Relaxed structures from a DFT study of these cases:
- the reaction Hf(NH3)* + NH3(g) → Hf(NH3)2* at the added Hf atom (originally bonded to 6 F) on HfF4(100) with one added HfF4 unit
- the reaction Hf(NH3)2* + 4 F* → HfF4(NH3)2(g) at the added Hf atom (originally bonded to 6 F) on HfF4(100) with one added HfF4 unit
- the reaction Hf* + 4 F* → HfF4(g) at the added Hf atom (originally bonded to 6 F) on HfF4(100) with one added HfF4 unit
- the reaction Hf* + 4 F* + 2 NH3(g) → HfF4(NH3)2(g) at the added Hf atom (originally bonded to 6 F) on HfF4(100) with one added HfF4 unit
- the etch reaction HfF4(s) + 2 NH3(g) → HfF4(NH3)2(g) of bulk HfF4 (C2/c)
- the added Hf atom (originally bonded to 6 F) carrying 1 NH3 on HfF4(100) with one added HfF4 unit
- the added Hf atom (originally bonded to 6 F) carrying 2 NH3 on HfF4(100) with one added HfF4 unit

They can include metastable forms and reference structures, such as a clean host or a free molecule. Learned potentials proposed many of the starting structures, and made any amorphous part.

A slab (F132H6Hf33N2), relaxed in r2SCAN+rVV10 with the first 54 atoms held:
173
Lattice="12.5099 0 0 -3.1301 12.1119 0 0 0 35" pbc="T T F"
F 6.862 3.337 6
F -0.847 4.198 6.009
F -0.958 9.393 6
F 3.844 10.254 6.009
F 12.185 1.041 6.611
F 3.534 3.062 6.595
F 4.365 7.097 6.611
F 8.224 9.118 6.595
F 9.27 5.714 6.898
F 1.45 11.769 6.898
F 7.005 0.626 7.086
F -0.815 6.682 7.086
F 9.272 3.13 7.294
F 1.452 9.186 7.294
Hf 7.364 2.529 7.61
Hf 10.753 4.718 7.566
Hf -0.456 8.585 7.61
Hf 2.933 10.774 7.566
F 1.586 2.205 8.095
F 6.276 8.261 8.095
F 4.196 5.037 8.199
F 8.885 11.093 8.199
F 5.468 2.561 8.308
F 10.158 8.617 8.308
F 11.482 2.902 8.389
F 3.661 8.958 8.389
Hf -0.117 1.059 8.47
Hf 3.429 3.119 8.461
Hf 4.573 7.115 8.47
Hf 8.118 9.175 8.461
F 7.421 4.031 8.985
F -0.319 5.206 9.028
F -0.399 10.087 8.985
F 4.371 11.262 9.028
F 1.973 4.347 9.243
F 6.662 10.404 9.243
F 10.512 0.708 9.254
F 3.602 1.217 9.28
F 8.157 1.512 9.276
F 6.129 6.044 9.302
F 2.691 6.764 9.254
F 8.292 7.274 9.28
F 0.337 7.568 9.277
F -1.691 12.1 9.302
F 9.638 5.04 9.384
F 1.818 11.096 9.384
F 0.243 1.979 10.409
F 4.248 3.604 10.396
Hf 7.881 5.522 10.368
Hf 1.084 5.927 10.354
F 4.932 8.034 10.409
F 8.938 9.661 10.396
Hf 0.06 11.578 10.368
Hf 5.774 11.983 10.354
F 7.158 0.319 11.409
F 6.278 4.603 11.411
F 2.773 5.392 11.429
F -0.657 6.393 11.43
F 0.892 9.926 11.38
F 5.295 10.258 11.448
F -1.519 10.65 11.42
F 7.463 11.45 11.413
F 4.663 0.372 11.513
F 2.288 0.924 11.525
F 9.452 1.515 11.513
F 8.651 3.908 11.451
F 0.611 4.204 11.472
F 9.348 6.456 11.503
F 6.968 6.97 11.521
F 1.612 7.552 11.529
F -0.006 0.391 12.323
Hf 0.916 2.263 12.339
Hf 4.382 4.424 12.31
Hf 5.603 8.327 12.332
Hf 9.076 10.482 12.306
F 2.785 3.077 12.377
F 4.682 6.441 12.357
F 7.479 9.125 12.352
F 5.19 2.579 12.707
F 11.436 2.586 12.725
F 3.602 8.619 12.715
F 9.874 8.632 12.732
F 10.314 4.764 13.047
Hf 5.968 0.719 13.12
F 7.556 2.074 13.088
Hf 9.43 2.873 13.109
Hf 10.64 6.776 13.132
Hf 1.608 8.945 13.104
F 2.57 10.814 13.069
F -0.253 8.127 13.2
F 0.258 10.425 13.693
F 5.69 4.75 13.92
F -0.224 5.736 13.909
F 5.585 9.676 13.919
F -2.176 10.834 13.94
F 7.842 10.946 13.943
F 4.508 11.877 13.928
F 4.048 0.637 13.976
F 9.753 1.007 14.027
F 1.574 1.185 14.049
F 0.927 3.582 13.984
F 8.066 4.175 14.011
F 3.181 4.857 14.032
F 8.676 6.568 13.974
F 1.935 7.001 13.995
F 6.29 7.277 14.033
F 10.167 3.257 15.017
Hf 1.404 5.291 15.047
F 2.252 9.249 15.038
Hf -0.607 11.706 15.031
F 6.127 1.452 15.083
Hf 7.143 5.673 15.074
F -1.796 7.422 15.065
Hf 6.13 11.323 15.063
F -0.812 9.726 15.788
F 1.189 11.257 15.987
F 5.362 6.025 16.111
F 0.443 6.861 16.078
F 6.961 9.703 16.063
F 4.477 10.508 16.079
F 8.429 0.775 16.208
F 2.275 3.705 16.231
F 6.678 3.877 16.202
F -0.144 4.419 16.2
F 8.828 5.183 16.206
F 2.906 1.154 16.34
F 7.627 12.063 16.307
F 7.506 7.225 16.415
F -2.215 11.814 16.368
F 2.688 6.075 16.473
Hf 10.449 4.121 16.95
F 3.774 8.293 16.879
Hf 6.954 1.981 17.002
F 11.291 2.222 17.025
Hf -0.921 8.076 17.04
Hf 2.644 10.164 17.028
F 10.803 6.121 17.226
F 9.589 8.465 17.172
F 4.914 2.303 17.316
F 8.768 2.948 17.301
F 1.122 8.824 17.349
F 6.311 0.051 17.356
Hf 12.061 0.483 17.804
F 1.031 1.936 17.835
Hf 2.974 2.679 17.835
Hf 4.197 6.555 17.755
Hf 7.559 8.743 17.86
F 4.159 4.542 17.997
F 8.57 10.559 18.115
F -1.059 9.89 18.223
F 5.975 7.239 18.387
F 1.244 11.108 18.442
F 6.131 9.8 18.538
F 10.654 4.053 18.819
F 3.32 9.807 18.789
F 6.935 2.132 18.883
F -0.579 7.54 18.88
F 3.212 1.07 19.087
F 10.903 0.787 19.256
F 2.274 3.601 19.333
F 3.204 6.853 19.333
F -2.177 12 19.259
F 8.331 8.164 19.511
Hf -0.331 11.159 19.678
H 0.643 8.51 19.959
H 1.921 9.515 20.111
N 0.948 9.383 20.399
H 9.7 9.975 20.449
H -1.729 8.782 20.485
N -1.861 9.758 20.746
H 0.945 9.246 21.404
F -0.011 11.778 21.449
H -1.847 9.819 21.759

A slab (F132H6Hf33N2), relaxed in r2SCAN+rVV10 with the first 54 atoms held:
173
Lattice="12.5099 0 0 -3.1301 12.1119 0 0 0 35" pbc="T T F"
F 6.862 3.337 6
F -0.847 4.198 6.009
F -0.958 9.393 6
F 3.844 10.254 6.009
F 12.185 1.041 6.611
F 3.534 3.062 6.595
F 4.365 7.097 6.611
F 8.224 9.118 6.595
F 9.27 5.714 6.898
F 1.45 11.769 6.898
F 7.005 0.626 7.086
F -0.815 6.682 7.086
F 9.272 3.13 7.294
F 1.452 9.186 7.294
Hf 7.364 2.529 7.61
Hf 10.753 4.718 7.566
Hf -0.456 8.585 7.61
Hf 2.933 10.774 7.566
F 1.586 2.205 8.095
F 6.276 8.261 8.095
F 4.196 5.037 8.199
F 8.885 11.093 8.199
F 5.468 2.561 8.308
F 10.158 8.617 8.308
F 11.482 2.902 8.389
F 3.661 8.958 8.389
Hf -0.117 1.059 8.47
Hf 3.429 3.119 8.461
Hf 4.573 7.115 8.47
Hf 8.118 9.175 8.461
F 7.421 4.031 8.985
F -0.319 5.206 9.028
F -0.399 10.087 8.985
F 4.371 11.262 9.028
F 1.973 4.347 9.243
F 6.662 10.404 9.243
F 10.512 0.708 9.254
F 3.602 1.217 9.28
F 8.157 1.512 9.276
F 6.129 6.044 9.302
F 2.691 6.764 9.254
F 8.292 7.274 9.28
F 0.337 7.568 9.277
F -1.691 12.1 9.302
F 9.638 5.04 9.384
F 1.818 11.096 9.384
F 0.243 1.979 10.409
F 4.248 3.604 10.396
Hf 7.881 5.522 10.368
Hf 1.084 5.927 10.354
F 4.932 8.034 10.409
F 8.938 9.661 10.396
Hf 0.06 11.578 10.368
Hf 5.774 11.983 10.354
F 7.161 0.322 11.418
F 8.643 3.9 11.447
F 6.276 4.612 11.414
F 2.773 5.394 11.432
F -0.654 6.365 11.434
F 0.889 9.94 11.391
F 5.296 10.258 11.446
F -1.519 10.652 11.42
F 7.465 11.454 11.418
F 4.678 0.373 11.496
F 2.29 0.923 11.528
F 9.445 1.517 11.513
F 0.619 4.197 11.471
F 9.34 6.45 11.521
F 6.969 6.976 11.515
F 1.629 7.567 11.496
F 0 0.389 12.333
Hf 0.916 2.264 12.34
Hf 4.381 4.425 12.315
Hf 5.607 8.328 12.329
Hf 9.08 10.482 12.309
F 2.787 3.074 12.383
F 4.682 6.445 12.367
F 7.48 9.131 12.352
F 5.202 2.582 12.699
F 11.433 2.584 12.727
F 3.605 8.627 12.707
F 9.873 8.631 12.714
F 10.308 4.759 13.043
Hf 5.96 0.715 13.122
F 7.555 2.071 13.122
Hf 9.426 2.874 13.109
Hf 10.64 6.782 13.145
F -0.245 8.102 13.13
Hf 1.609 8.928 13.09
F 2.542 10.812 13.095
F 0.238 10.353 13.745
F 3.992 0.658 13.897
F 5.683 4.752 13.926
F 1.91 6.962 13.944
F 5.591 9.674 13.916
F -2.15 10.82 13.942
F 4.503 11.871 13.923
F 9.765 0.996 14.015
F 0.915 3.594 13.978
F 8.061 4.198 13.993
F 3.18 4.849 14.036
F -0.271 5.729 13.958
F 8.724 6.575 14.038
F 6.318 7.273 14.023
F 7.861 10.939 13.96
F 1.563 1.202 14.064
F 10.142 3.244 15.03
F -1.74 7.572 15.041
F 2.276 9.159 15.027
Hf -0.591 11.723 15.023
F 6.086 1.441 15.092
Hf 1.394 5.287 15.05
Hf 7.138 5.674 15.084
Hf 6.137 11.324 15.061
F 1.363 11.303 15.762
F -0.766 9.876 16.005
F 5.36 6.033 16.11
F 0.448 6.86 16.059
F 6.939 9.709 16.074
F 4.47 10.519 16.064
F 8.402 0.799 16.17
F 2.286 3.693 16.213
F 6.652 3.856 16.189
F -0.14 4.4 16.227
F 8.774 5.135 16.242
F -2.267 11.891 16.291
F 2.945 1.092 16.4
F 7.519 7.233 16.416
F 7.582 12.077 16.35
F 2.698 6.084 16.453
F 3.784 8.325 16.937
Hf 6.938 1.975 16.998
Hf 10.435 4.112 16.961
Hf 2.623 10.168 16.954
F 11.276 2.222 17.08
F 10.757 6.128 17.106
Hf -0.901 8.062 17.075
F 9.621 8.489 17.189
F 4.9 2.305 17.332
F 1.141 8.799 17.327
F 6.322 0.049 17.384
F 8.744 2.928 17.352
Hf 12.081 0.464 17.818
F 1.039 1.95 17.837
Hf 2.959 2.698 17.837
Hf 4.193 6.56 17.76
Hf 7.581 8.734 17.879
F 4.15 4.544 17.996
F 8.56 10.558 18.107
F 1.089 11.122 18.113
F 5.967 7.207 18.381
F -1.06 9.714 18.541
F 6.13 9.758 18.574
F 10.624 4.123 18.829
F -0.408 7.302 18.775
F 3.193 9.91 18.798
F 6.875 2.075 18.903
F -2.056 11.935 19.133
F 3.242 1.139 19.16
F 11.014 0.794 19.331
F 2.271 3.627 19.336
F 3.209 6.869 19.344
F 8.306 8.014 19.471
Hf -0.193 11.193 19.67
H 0.289 8.429 20.033
H 1.753 9.129 20.001
H 5.272 0.674 20.217
H 2.616 11.24 20.219
N 0.809 9.244 20.374
N 1.877 11.861 20.551
H 0.865 9.172 21.385
F -0.74 11.283 21.492
H 1.914 11.89 21.565

A slab (F132H6Hf33N2), relaxed in r2SCAN+rVV10 with the first 54 atoms held:
173
Lattice="12.5099 0 0 -3.1301 12.1119 0 0 0 35" pbc="T T F"
F 6.862 3.337 6
F -0.847 4.198 6.009
F -0.958 9.393 6
F 3.844 10.254 6.009
F 12.185 1.041 6.611
F 3.534 3.062 6.595
F 4.365 7.097 6.611
F 8.224 9.118 6.595
F 9.27 5.714 6.898
F 1.45 11.769 6.898
F 7.005 0.626 7.086
F -0.815 6.682 7.086
F 9.272 3.13 7.294
F 1.452 9.186 7.294
Hf 7.364 2.529 7.61
Hf 10.753 4.718 7.566
Hf -0.456 8.585 7.61
Hf 2.933 10.774 7.566
F 1.586 2.205 8.095
F 6.276 8.261 8.095
F 4.196 5.037 8.199
F 8.885 11.093 8.199
F 5.468 2.561 8.308
F 10.158 8.617 8.308
F 11.482 2.902 8.389
F 3.661 8.958 8.389
Hf -0.117 1.059 8.47
Hf 3.429 3.119 8.461
Hf 4.573 7.115 8.47
Hf 8.118 9.175 8.461
F 7.421 4.031 8.985
F -0.319 5.206 9.028
F -0.399 10.087 8.985
F 4.371 11.262 9.028
F 1.973 4.347 9.243
F 6.662 10.404 9.243
F 10.512 0.708 9.254
F 3.602 1.217 9.28
F 8.157 1.512 9.276
F 6.129 6.044 9.302
F 2.691 6.764 9.254
F 8.292 7.274 9.28
F 0.337 7.568 9.277
F -1.691 12.1 9.302
F 9.638 5.04 9.384
F 1.818 11.096 9.384
F 0.243 1.979 10.409
F 4.248 3.604 10.396
Hf 7.881 5.522 10.368
Hf 1.084 5.927 10.354
F 4.932 8.034 10.409
F 8.938 9.661 10.396
Hf 0.06 11.578 10.368
Hf 5.774 11.983 10.354
F 7.157 0.306 11.408
F 6.275 4.613 11.406
F 2.778 5.402 11.424
F -0.666 6.374 11.416
F 0.872 9.955 11.426
F -1.531 10.658 11.415
F 7.465 11.454 11.419
F 4.678 0.381 11.493
F 2.292 0.929 11.517
F 9.445 1.508 11.531
F 8.643 3.917 11.477
F 0.606 4.209 11.463
F 9.355 6.458 11.49
F 6.975 6.981 11.518
F 1.604 7.559 11.522
F 5.3 10.257 11.451
F -0.003 0.394 12.34
Hf 0.914 2.271 12.325
Hf 4.386 4.43 12.31
Hf 5.601 8.333 12.337
Hf 9.07 10.486 12.322
F 2.78 3.09 12.367
F 4.686 6.451 12.369
F 7.474 9.137 12.374
F 5.187 2.586 12.707
F 11.43 2.577 12.721
F 3.595 8.632 12.708
F 9.868 8.624 12.722
Hf 5.968 0.72 13.107
F 7.553 2.077 13.074
Hf 9.435 2.86 13.142
F 10.31 4.75 13.05
Hf 10.639 6.763 13.098
Hf 1.608 8.935 13.127
F 2.531 10.82 13.109
F -0.255 8.097 13.164
F 0.226 10.331 13.821
F 4.015 0.638 13.913
F 5.717 4.761 13.914
F -0.259 5.733 13.937
F 5.562 9.675 13.937
F -2.146 10.817 13.919
F 4.499 11.876 13.93
F 1.602 1.233 14.017
F 0.898 3.604 13.954
F 3.192 4.871 14.014
F 8.697 6.554 13.969
F 1.924 6.976 13.979
F 6.319 7.285 14.028
F 7.832 10.954 13.99
F 9.738 1.005 14.076
F 8.091 4.146 14.077
Hf 1.404 5.276 15.042
F -1.786 7.484 15.035
Hf -0.608 11.769 15.024
F 6.113 1.481 15.053
F 10.214 3.234 15.058
Hf 7.156 5.687 15.087
F 2.233 9.193 15.056
Hf 6.092 11.315 15.114
F 1.25 11.309 15.876
F 2.307 3.665 16.087
F 5.352 6.077 16.091
F 0.436 6.825 16.065
F 6.891 9.677 16.088
F -0.922 9.956 16.101
F 4.39 10.534 16.118
F -2.396 12.026 16.086
F 8.349 0.784 16.213
F 6.701 3.952 16.23
F -0.143 4.392 16.244
F 8.929 5.225 16.205
F 2.886 1.126 16.391
F 7.524 7.201 16.429
F 2.682 6.034 16.499
F 7.511 12.046 16.466
Hf -0.964 8.077 16.93
Hf 6.894 2.012 16.979
Hf 10.455 4.106 17.007
F 3.652 8.327 17.023
F 9.547 8.543 16.986
F 4.876 2.391 17.124
Hf 2.527 10.196 17.082
F 11.232 2.19 17.227
F 8.728 2.958 17.302
F 1.021 8.787 17.301
F 6.197 0.116 17.404
F 10.904 6.166 17.39
Hf 12.188 0.429 17.791
F 1.051 1.971 17.844
Hf 2.958 2.776 17.796
Hf 4.198 6.563 17.774
Hf 7.592 8.742 17.868
F 4.259 4.545 18.009
F 8.651 10.536 18.121
F 0.941 11.04 18.295
F 5.973 7.299 18.355
F 6.231 9.841 18.627
F -1.668 11.754 18.618
F -1.078 8.513 18.78
F 3.236 10.012 18.842
F 6.791 2.182 18.874
F 10.513 4.105 18.883
F 2.064 3.969 18.972
F 3.371 1.399 19.167
F 3.338 6.775 19.425
F 8.424 8.048 19.428
F 11.572 0.666 19.567
Hf -0.109 11.458 20.045
H 5.553 0.787 20.169
H -2.234 9.559 20.277
H 2.676 11.287 20.308
N 2.066 12.049 20.6
F 0.575 9.85 20.803
N -2.019 10.389 20.828
H 9.663 10.98 20.837
F 2.618 0.456 21.546
H 5.288 0.044 21.604
H -1.854 10.075 21.779

A slab (F132H6Hf33N2), relaxed in r2SCAN+rVV10 with the first 54 atoms held:
173
Lattice="12.5099 0 0 -3.1301 12.1119 0 0 0 35" pbc="T T F"
F 6.862 3.337 6
F -0.847 4.198 6.009
F -0.958 9.393 6
F 3.844 10.254 6.009
F 12.185 1.041 6.611
F 3.534 3.062 6.595
F 4.365 7.097 6.611
F 8.224 9.118 6.595
F 9.27 5.714 6.898
F 1.45 11.769 6.898
F 7.005 0.626 7.086
F -0.815 6.682 7.086
F 9.272 3.13 7.294
F 1.452 9.186 7.294
Hf 7.364 2.529 7.61
Hf 10.753 4.718 7.566
Hf -0.456 8.585 7.61
Hf 2.933 10.774 7.566
F 1.586 2.205 8.095
F 6.276 8.261 8.095
F 4.196 5.037 8.199
F 8.885 11.093 8.199
F 5.468 2.561 8.308
F 10.158 8.617 8.308
F 11.482 2.902 8.389
F 3.661 8.958 8.389
Hf -0.117 1.059 8.47
Hf 3.429 3.119 8.461
Hf 4.573 7.115 8.47
Hf 8.118 9.175 8.461
F 7.421 4.031 8.985
F -0.319 5.206 9.028
F -0.399 10.087 8.985
F 4.371 11.262 9.028
F 1.973 4.347 9.243
F 6.662 10.404 9.243
F 10.512 0.708 9.254
F 3.602 1.217 9.28
F 8.157 1.512 9.276
F 6.129 6.044 9.302
F 2.691 6.764 9.254
F 8.292 7.274 9.28
F 0.337 7.568 9.277
F -1.691 12.1 9.302
F 9.638 5.04 9.384
F 1.818 11.096 9.384
F 0.243 1.979 10.409
F 4.248 3.604 10.396
Hf 7.881 5.522 10.368
Hf 1.084 5.927 10.354
F 4.932 8.034 10.409
F 8.938 9.661 10.396
Hf 0.06 11.578 10.368
Hf 5.774 11.983 10.354
F 7.167 0.344 11.412
F 8.69 3.909 11.443
F 6.291 4.589 11.417
F 2.769 5.387 11.431
F -0.681 6.398 11.395
F 0.87 9.93 11.389
F 5.279 10.259 11.446
F -1.522 10.654 11.429
F 7.449 11.442 11.426
F 4.665 0.389 11.502
F 2.284 0.923 11.511
F 9.448 1.52 11.511
F 0.605 4.206 11.473
F 9.341 6.43 11.53
F 6.968 6.963 11.527
F 1.614 7.548 11.532
F -0.022 0.388 12.307
Hf 0.914 2.259 12.332
Hf 4.384 4.418 12.31
F 4.685 6.434 12.341
Hf 5.601 8.329 12.332
F 7.474 9.122 12.341
Hf 9.077 10.481 12.311
F 2.788 3.067 12.365
F 5.196 2.576 12.728
F 3.608 8.609 12.728
F 9.866 8.631 12.735
F 11.432 2.594 12.751
F 2.579 10.81 12.992
Hf 5.975 0.708 13.12
F 7.559 2.075 13.146
Hf 9.422 2.871 13.113
Hf 10.651 6.783 13.127
Hf 1.613 8.953 13.101
F 10.33 4.765 13.156
F -0.263 8.152 13.153
F -0.14 5.771 13.78
F 0.271 10.397 13.765
F 8.039 4.26 13.899
F 5.652 4.762 13.938
F 5.597 9.68 13.919
F 4.499 11.861 13.941
F 4.069 0.588 13.964
F 9.772 0.956 13.98
F 1.569 1.155 13.993
F 0.945 3.553 13.988
F 3.15 4.85 14.017
F 8.696 6.629 14.014
F 1.932 7.073 14.036
F 6.264 7.272 14.046
F -2.163 10.831 13.957
F 7.871 10.908 13.966
Hf 1.378 5.294 15.017
F 2.279 9.377 15.018
Hf -0.605 11.72 15.046
F 6.117 1.394 15.11
F 9.97 3.154 15.076
Hf 7.152 5.682 15.062
F -1.717 7.4 15.067
Hf 6.152 11.324 15.069
F -0.863 9.762 15.899
F -0.33 4.422 15.993
F 2.872 1.392 16.105
F 6.744 3.798 16.112
F 0.438 6.763 16.128
F 6.94 9.706 16.088
F 4.507 10.556 16.107
F 1.097 11.318 16.138
F 8.454 0.813 16.201
F 8.801 5.156 16.204
F 5.419 5.911 16.197
F 2.764 6.115 16.311
F 7.65 12.067 16.325
F 2.052 3.825 16.393
F 7.505 7.232 16.418
F -2.145 11.923 16.421
F 3.808 8.283 16.699
Hf 6.959 1.962 16.996
F 11.324 2.222 17.019
Hf 10.413 4.096 16.967
Hf 2.67 10.138 17.03
Hf -0.901 8.035 17.071
F 4.912 2.377 17.243
F 9.625 8.457 17.187
F 1.142 8.784 17.245
F 10.748 6.105 17.253
F 6.293 0.044 17.383
F 8.737 2.944 17.451
Hf 4.158 6.608 17.697
Hf 2.986 2.651 17.775
Hf 12.078 0.485 17.856
Hf 7.598 8.747 17.884
F 1.025 2.024 18.002
F 3.944 4.583 18.007
F 8.635 10.559 18.075
F 5.897 7.325 18.358
F -1.026 9.778 18.437
F 3.203 0.727 18.489
F 6.257 9.856 18.649
F 1.424 10.843 18.584
F 3.51 9.651 18.685
F 10.754 4.033 18.818
F -0.379 7.393 18.817
F 6.806 2.065 18.897
F 3.078 6.875 19.227
F 10.886 0.798 19.272
F -2.149 11.957 19.262
F 8.311 7.957 19.451
F 2.958 2.929 19.673
Hf -0.263 11.175 19.693
H 0.381 8.466 20.044
H 5.296 0.533 20.196
H 1.752 9.272 20.379
N 0.747 9.283 20.549
N 4.459 0.392 20.762
H 4.048 1.317 20.889
H 0.583 9.127 21.538
F -0.949 11.19 21.475
H 4.752 0.074 21.679
